Relaxed crystal structures

HfN (P-6m2), relaxed in r2SCAN:
{"group": "P-6m2", "cell": {"a": 3.081, "c": 2.912}, "sites": [["Hf", "1a", 0, 0, 0], ["N", "1d", "1/3", "2/3", 0.5]]}
